Relaxed surfaces of ScTi3N4 (Pm-3m)

Miller indices refer to the conventional cell with roughly a = 4.3 Å. A slab's termination, or an adsorbate's site, needn't be the most stable one. Unless it was free, the lattice is the bulk crystal's, which may come from another functional.

A (100) slab (12 N, 3 Sc and 9 Ti atoms), relaxed in PBEsol with the first 8 atoms held:
24
Lattice="4.2631 0 0 0 4.2631 0 0 0 25.5578" pbc="T T F"
Sc 0 0 11.713
N 2.132 0 11.713
N 0 2.132 11.713
Ti 2.132 2.132 11.713
N 0 0 13.845
Ti 2.132 0 13.845
Ti 0 2.132 13.845
N 2.132 2.132 13.845
Sc 0 0 7.403
N 2.132 0 7.464
N 0 2.132 7.464
Ti 2.132 2.132 7.651
N 0 0 9.536
Ti 2.132 0 9.6
Ti 0 2.132 9.6
N 2.132 2.132 9.606
Sc 0 0 15.952
N 2.132 0 15.991
N 0 2.132 15.991
Ti 2.132 2.132 15.967
Ti 2.132 0 17.973
Ti 0 2.132 17.973
N 2.132 2.132 18.138
N 0 0 18.163
